Relaxed structures from a DFT study of Sb on N's site in GaN (P63mc)

They can include metastable forms, forms that only their symmetry keeps from distorting, and reference structures, such as a clean host or a free molecule. Many lattices were held, and may come from another functional. Learned potentials proposed many of the starting structures, and made any amorphous part.

A supercell with the defect (78 Ga, 77 N and 1 Sb atoms, charge +2), relaxed in HSE06:
156
Lattice="11.1438 -2.7574 5.1846 -1.592 -8.2721 10.3692 6.3679 -5.5148 -10.3692" pbc="T T T"
N 7.956 -6.443 -8.382
Ga 6.33 -7.381 -7.825
N 6.328 -7.375 -5.883
N 9.604 -7.392 -5.87
N 4.719 -4.617 -5.88
N 12.734 -7.349 -5.817
Ga 7.966 -6.617 -5.336
Ga 6.375 -9.191 -5.187
Ga 11.149 -6.45 -5.168
Ga 4.765 -6.439 -5.204
Ga 7.808 -4.68 -3.532
N 7.948 -6.565 -3.389
N 6.245 -3.618 -3.389
N 15.9 -9.201 -3.258
N 6.367 -9.203 -3.234
N 9.563 -9.212 -3.241
N 12.736 -9.192 -3.241
N 4.78 -6.428 -3.247
N 11.128 -6.427 -3.218
N 3.159 -3.668 -3.237
Ga 4.777 -10.099 -2.578
Ga 7.964 -10.111 -2.591
Ga 11.156 -10.124 -2.598
Ga 14.318 -10.119 -2.596
Ga 6.353 -7.372 -2.617
Ga 9.557 -7.382 -2.612
Ga 12.727 -7.363 -2.586
Ga 15.874 -7.37 -2.637
Ga 4.743 -4.592 -2.62
Sb 8.162 -4.48 -1.001
N 9.635 -7.47 -0.656
N 6.342 -7.408 -0.661
N 4.708 -4.58 -0.662
N 6.361 -12.864 -0.6
N 4.752 -10.125 -0.626
N 7.957 -10.112 -0.627
N 11.181 -10.15 -0.647
N 14.327 -10.112 -0.644
N 12.73 -7.361 -0.637
N 3.188 -7.342 -0.645
N 11.304 -4.59 -0.568
N 3.177 -1.83 -0.624
Ga 11.165 -11.963 0
Ga 4.765 -11.949 0.021
Ga 7.944 -11.935 0.018
Ga 14.333 -11.94 0.004
Ga 9.603 -9.276 -0.001
Ga 6.34 -9.232 -0.01
Ga 12.743 -9.198 -0.002
Ga 8.009 -6.758 0.027
Ga 4.781 -6.425 -0.008
Ga 11.159 -6.442 0.03
Ga 14.301 -6.431 -0.005
Ga 3.119 -3.678 -0.008
Ga 6.112 -3.47 0.024
Ga 1.588 -0.917 0.018
N 9.558 -14.701 1.947
N 3.165 -9.177 1.942
N 6.369 -9.18 1.941
N 4.781 -6.431 1.941
N 7.969 -6.448 1.935
N 3.181 -3.691 1.939
N 6.363 -3.66 1.932
N 7.946 -11.952 2.015
N 4.761 -11.943 1.99
N 11.147 -11.949 1.958
N 14.331 -11.945 1.96
N 9.56 -9.2 1.956
N 12.734 -9.195 1.953
N 1.583 -6.438 1.954
N 11.138 -6.431 1.975
N 9.628 -3.633 2.093
Ga 6.335 -12.883 2.562
Ga 9.577 -12.878 2.57
Ga 12.741 -12.855 2.603
Ga 4.763 -10.073 2.557
Ga 7.958 -10.077 2.565
Ga 11.153 -10.115 2.603
Ga 14.328 -10.106 2.588
Ga 9.567 -7.363 2.61
Ga 12.728 -7.363 2.591
Ga 3.18 -7.341 2.587
Ga 6.358 -7.346 2.597
Ga 1.587 -4.603 2.593
Ga 4.773 -4.605 2.591
Ga 7.982 -4.584 2.55
Ga 3.208 -1.861 2.557
Ga 6.377 -1.821 2.609
Ga 11.202 -4.611 2.659
N 1.657 -10.11 4.543
N 4.788 -10.047 4.5
N 6.377 -7.357 4.543
N 12.704 -7.365 4.539
N 3.196 -7.329 4.539
N 1.601 -4.583 4.544
N 4.796 -4.605 4.535
N 7.957 -4.601 4.508
N 14.318 -15.61 4.594
N 9.561 -12.88 4.559
N 12.723 -12.857 4.554
N 7.961 -10.096 4.554
N 11.138 -10.115 4.556
N 9.539 -7.365 4.553
N 11.154 -4.607 4.592
N 6.334 -12.884 4.668
Ga 7.987 -11.932 4.898
Ga 4.609 -11.851 5.033
Ga 12.722 -14.69 5.196
Ga 11.152 -11.937 5.21
Ga 14.316 -11.934 5.178
Ga 6.371 -9.176 5.199
Ga 9.567 -9.189 5.208
Ga 12.736 -9.195 5.187
Ga 3.202 -9.149 5.184
Ga 11.129 -6.452 5.191
Ga 1.616 -6.413 5.194
Ga 4.79 -6.434 5.186
Ga 7.958 -6.428 5.181
Ga 3.209 -3.709 5.179
Ga 6.379 -3.68 5.176
Ga 9.54 -3.682 5.163
N 12.707 -14.693 7.138
N 3.183 -9.17 7.135
N 6.378 -9.206 7.15
N 11.135 -6.462 7.132
N 1.597 -6.427 7.147
N 4.785 -6.444 7.136
N 7.958 -6.441 7.134
N 11.103 -11.949 7.159
N 9.531 -9.227 7.156
N 7.781 -12.054 7.54
Ga 12.73 -12.861 7.779
Ga 1.608 -10.106 7.788
Ga 4.765 -10.089 7.759
Ga 11.143 -10.11 7.801
Ga 6.371 -7.353 7.786
Ga 9.541 -7.362 7.78
Ga 0.016 -7.341 7.808
Ga 3.185 -7.335 7.783
Ga 9.568 -12.899 7.865
Ga 7.945 -10.086 7.866
N 4.727 -9.976 9.714
N 6.383 -7.355 9.736
N 3.163 -7.3 9.741
N 9.569 -7.311 9.726
N 11.173 -10.093 9.754
N 8.048 -9.987 9.802
Ga 11.27 -11.927 10.408
Ga 6.383 -9.172 10.404
Ga 3.14 -9.113 10.364
Ga 9.63 -9.099 10.409
Ga 8.354 -11.728 10.604
N 11.17 -11.933 12.357
N 6.376 -9.186 12.35
N 9.574 -9.177 12.358
Ga 7.976 -10.055 13.031
